Relaxed structures: Fddd Sc2S3(001) on I-42m Cu2HgSiTe4(001)

3 cells of Sc2S3(001) on 3 of Cu2HgSiTe4(001), with [110] along [100]; the film is strained by +1.7% and −3.9% in the plane and +0.7% along its normal. The learned potential PET-MAD placed the film on the substrate, for up to three pairs of terminations. DFT then relaxed up to 6 Å on each side of the interface, with the rest of the substrate held and the rest of the film rigid, and the same atoms of each slab alone.

The interface (24 Cu, 12 Hg, 72 S, 48 Sc, 12 Si and 48 Te atoms), relaxed in r2SCAN+rVV10:
216
Lattice="6.1213 0 0 0 18.3639 0 0 0 57.6" pbc="T T F"
Cu 3.059 0.046 6.781
Te 4.968 1.529 6.809
Te 1.196 4.625 6.809
Cu 3.059 6.167 6.781
Te 4.968 7.65 6.809
Te 1.196 10.746 6.809
Cu 3.059 12.289 6.781
Te 4.968 13.772 6.809
Te 1.196 16.867 6.809
Hg 3.053 3.045 8.306
Hg 3.053 9.167 8.306
Hg 3.053 15.288 8.306
Si 6.12 -0.002 8.472
Si 6.12 6.12 8.472
Si 6.12 12.241 8.472
Te 1.426 1.411 10.033
Te 4.687 4.707 10.025
Te 1.426 7.532 10.033
Te 4.687 10.828 10.025
Te 1.426 13.653 10.033
Te 4.687 16.949 10.025
Cu 3.061 0 11.378
Cu 0 3.061 11.378
Cu 3.061 6.121 11.378
Cu 0 9.182 11.378
Cu 3.061 12.243 11.378
Cu 0 15.303 11.378
Te 4.463 1.658 12.728
Te 1.659 4.463 12.728
Te 4.463 7.78 12.728
Te 1.659 10.584 12.728
Te 4.463 13.901 12.728
Te 1.659 16.705 12.728
Hg 0 0 14.326
Si 3.061 3.061 14.326
Hg 0 6.121 14.326
Si 3.061 9.182 14.326
Hg 0 12.243 14.326
Si 3.061 15.303 14.326
Te 1.659 1.658 15.924
Te 4.463 4.463 15.924
Te 1.659 7.78 15.924
Te 4.463 10.584 15.924
Te 1.659 13.901 15.924
Te 4.463 16.705 15.924
Cu 3.061 0 17.274
Cu 0 3.061 17.274
Cu 3.061 6.121 17.274
Cu 0 9.182 17.274
Cu 3.061 12.243 17.274
Cu 0 15.303 17.274
Te 4.719 1.402 18.625
Te 1.402 4.719 18.625
Te 4.719 7.523 18.625
Te 1.402 10.84 18.625
Te 4.719 13.645 18.625
Te 1.402 16.962 18.625
Si 0 0 20.223
Hg 3.061 3.061 20.223
Si 0 6.121 20.223
Hg 3.061 9.182 20.223
Si 0 12.243 20.223
Hg 3.061 15.303 20.223
Te 1.402 1.402 21.82
Te 4.719 4.719 21.82
Te 1.402 7.523 21.82
Te 4.719 10.84 21.82
Te 1.402 13.645 21.82
Te 4.719 16.962 21.82
Cu 3.061 0 23.171
Cu 0 3.061 23.171
Cu 3.061 6.121 23.171
Cu 0 9.182 23.171
Cu 3.061 12.243 23.171
Cu 0 15.303 23.171
Te 1.66 4.467 24.437
Te 4.528 1.622 24.476
Te 4.481 7.786 24.527
Te 1.603 16.735 24.472
Te 1.688 10.55 24.62
Te 4.475 13.857 24.574
Si 3.105 3.071 25.972
Si 3.005 15.339 26.041
Hg 6.116 6.063 26.066
Si 3.098 9.102 26.236
Hg 5.988 12.037 26.239
Hg 0.038 18.355 26.229
Te 4.287 4.611 27.624
Te 4.174 16.883 27.627
Te 1.923 1.597 27.67
Te 1.615 13.894 27.654
Cu 0.048 3.113 27.763
Te 1.81 7.552 27.751
Te 4.416 10.396 27.99
Cu 5.996 15.436 28.542
Cu 6.097 8.774 29.16
S 5.344 6.95 30.418
Sc 3.347 8.449 30.498
S 1.362 9.998 30.577
S 1.279 0.725 30.676
Sc 5.47 2.283 30.717
S 3.451 3.718 30.671
S 3.481 12.957 30.68
Sc 1.52 14.454 30.716
S 5.64 15.945 30.677
Sc 4.406 5.334 32.334
S 2.403 6.924 32.26
Sc 0.33 8.402 32.271
S 4.384 9.852 32.316
S 4.472 0.757 32.399
Sc 2.406 2.235 32.38
S 0.34 3.776 32.383
Sc 2.43 11.454 32.403
S 0.438 12.995 32.412
Sc 4.495 14.446 32.396
S 2.464 15.989 32.42
Sc 0.412 17.552 32.439
S 5.459 6.912 34.129
S 1.385 0.783 34.238
S 3.42 3.757 34.199
Sc 3.41 8.377 34.213
S 1.36 9.83 34.166
S 3.457 12.996 34.242
S 5.497 15.967 34.22
Sc 5.461 2.275 34.275
Sc 1.421 14.49 34.281
S 4.469 0.793 36.118
Sc 2.413 2.26 36.069
S 0.355 3.728 36.117
S 2.428 6.914 36.118
Sc 0.372 8.382 36.069
S 4.436 9.849 36.117
S 0.388 13.035 36.118
Sc 4.453 14.503 36.069
S 2.395 15.97 36.117
S 1.416 0.794 37.93
S 3.414 3.73 37.928
Sc 1.392 5.32 37.864
S 5.497 6.915 37.93
S 1.373 9.852 37.928
Sc 5.473 11.442 37.864
S 3.456 13.037 37.93
S 5.454 15.973 37.928
Sc 3.432 17.563 37.864
Sc 5.473 2.258 37.964
Sc 3.433 8.379 37.964
Sc 1.393 14.501 37.964
S 4.423 0.695 39.715
S 0.399 3.827 39.711
S 2.383 6.817 39.715
S 4.48 9.948 39.711
S 0.343 12.938 39.715
S 2.44 16.069 39.711
Sc 2.412 2.264 39.805
Sc 0.372 8.385 39.805
Sc 4.452 14.506 39.805
Sc 1.391 5.323 41.584
Sc 5.472 11.444 41.584
Sc 3.431 17.566 41.584
S 1.419 0.768 41.678
S 3.404 3.757 41.675
S 5.5 6.889 41.678
S 1.363 9.878 41.675
S 3.46 13.01 41.678
S 5.444 16 41.675
Sc 4.453 5.319 43.424
Sc 2.413 11.44 43.424
Sc 0.372 17.562 43.424
S 4.433 0.669 43.461
Sc 2.412 2.261 43.526
S 0.395 3.856 43.461
S 2.393 6.79 43.461
Sc 0.372 8.382 43.526
S 4.476 9.977 43.461
S 0.352 12.912 43.461
Sc 4.452 14.503 43.526
S 2.436 16.099 43.461
S 1.374 0.668 45.274
S 3.448 3.853 45.272
Sc 1.392 5.323 45.32
S 5.455 6.79 45.274
S 1.408 9.975 45.272
Sc 5.473 11.444 45.32
S 3.414 12.911 45.274
S 5.489 16.096 45.272
Sc 3.432 17.565 45.32
Sc 4.451 5.319 47.105
Sc 2.411 11.44 47.105
Sc 0.37 17.562 47.105
S 4.452 0.675 47.209
S 0.373 3.846 47.21
S 2.411 6.796 47.209
S 4.454 9.967 47.21
S 0.371 12.918 47.209
S 2.414 16.089 47.21
S 1.394 0.718 48.96
S 3.43 3.804 48.963
S 5.475 6.84 48.96
S 1.39 9.925 48.963
S 3.434 12.961 48.96
S 5.471 16.046 48.963
Sc 5.473 2.262 49.062
Sc 1.39 5.32 49.07
Sc 3.433 8.383 49.062
Sc 5.471 11.441 49.07
Sc 1.392 14.504 49.062
Sc 3.43 17.563 49.07
Sc 4.453 5.322 50.584
Sc 2.413 11.443 50.584
Sc 0.372 17.564 50.584
S 4.565 0.662 50.837
S 0.262 3.857 50.841
S 2.525 6.783 50.837
S 4.343 9.978 50.841
S 0.484 12.905 50.837
S 2.302 16.099 50.841

The strained slab of Fddd Sc2S3(001) alone (72 S and 48 Sc atoms), relaxed in r2SCAN+rVV10:
120
Lattice="6.1213 0 0 0 18.3639 0 0 0 33.6" pbc="T T F"
S 1.289 0.794 6.655
S 3.55 3.718 6.657
S 5.371 6.915 6.654
S 1.51 9.839 6.657
S 3.33 13.035 6.655
S 5.591 15.959 6.657
Sc 5.481 2.258 6.91
Sc 3.44 8.379 6.911
Sc 1.4 14.498 6.91
Sc 2.419 2.255 8.428
Sc 4.46 5.317 8.429
Sc 0.378 8.377 8.426
Sc 2.42 11.438 8.432
Sc 4.459 14.498 8.427
Sc 0.38 17.559 8.427
S 4.46 0.739 8.531
S 0.382 3.774 8.534
S 2.418 6.859 8.531
S 4.463 9.896 8.535
S 0.378 12.981 8.532
S 2.421 16.016 8.533
S 1.401 0.781 10.284
S 3.439 3.732 10.287
S 5.482 6.902 10.284
S 1.399 9.853 10.287
S 3.442 13.023 10.285
S 5.48 15.974 10.287
Sc 5.48 2.255 10.389
Sc 3.44 8.375 10.389
Sc 1.399 14.497 10.39
S 4.476 0.789 12.223
Sc 2.42 2.256 12.174
S 0.362 3.724 12.222
S 2.435 6.91 12.223
Sc 0.38 8.378 12.174
S 4.443 9.845 12.222
S 0.395 13.031 12.223
Sc 4.46 14.499 12.174
S 2.402 15.966 12.222
S 1.423 0.79 14.035
S 3.421 3.727 14.033
Sc 1.399 5.317 13.969
S 5.503 6.912 14.035
S 1.38 9.848 14.033
Sc 5.48 11.438 13.969
S 3.463 13.033 14.035
S 5.461 15.969 14.033
Sc 3.439 17.559 13.969
Sc 5.481 2.254 14.069
Sc 3.44 8.376 14.069
Sc 1.4 14.497 14.069
S 4.43 0.692 15.82
S 0.406 3.823 15.816
S 2.39 6.813 15.82
S 4.487 9.944 15.816
S 0.349 12.934 15.82
S 2.447 16.066 15.816
Sc 2.419 2.26 15.909
Sc 0.379 8.381 15.909
Sc 4.46 14.502 15.909
Sc 1.398 5.319 17.689
Sc 5.479 11.441 17.689
Sc 3.438 17.562 17.689
S 1.426 0.764 17.783
S 3.411 3.753 17.78
S 5.507 6.885 17.783
S 1.37 9.875 17.78
S 3.467 13.007 17.783
S 5.451 15.996 17.78
Sc 4.46 5.315 19.529
Sc 2.42 11.437 19.529
Sc 0.379 17.558 19.529
S 4.44 0.665 19.566
Sc 2.419 2.257 19.631
S 0.402 3.852 19.566
S 2.4 6.787 19.566
Sc 0.379 8.378 19.631
S 4.483 9.974 19.566
S 0.359 12.908 19.566
Sc 4.459 14.5 19.631
S 2.443 16.095 19.566
S 1.381 0.665 21.379
S 3.455 3.85 21.377
Sc 1.399 5.319 21.425
S 5.462 6.786 21.379
S 1.415 9.971 21.377
Sc 5.48 11.44 21.425
S 3.421 12.907 21.379
S 5.496 16.092 21.377
Sc 3.439 17.562 21.425
Sc 4.458 5.315 23.21
Sc 2.418 11.437 23.21
Sc 0.377 17.558 23.21
S 4.459 0.671 23.314
S 0.38 3.842 23.315
S 2.418 6.793 23.314
S 4.461 9.964 23.315
S 0.378 12.914 23.314
S 2.421 16.085 23.315
S 1.401 0.715 25.065
S 3.437 3.8 25.068
S 5.482 6.836 25.065
S 1.397 9.921 25.068
S 3.441 12.957 25.065
S 5.478 16.043 25.068
Sc 5.48 2.258 25.167
Sc 1.397 5.316 25.175
Sc 3.44 8.379 25.167
Sc 5.478 11.438 25.175
Sc 1.399 14.501 25.167
Sc 3.437 17.559 25.175
Sc 4.46 5.318 26.689
Sc 2.42 11.439 26.689
Sc 0.379 17.561 26.689
S 4.572 0.658 26.942
S 0.269 3.853 26.946
S 2.531 6.78 26.942
S 4.349 9.975 26.946
S 0.491 12.901 26.942
S 2.309 16.096 26.946
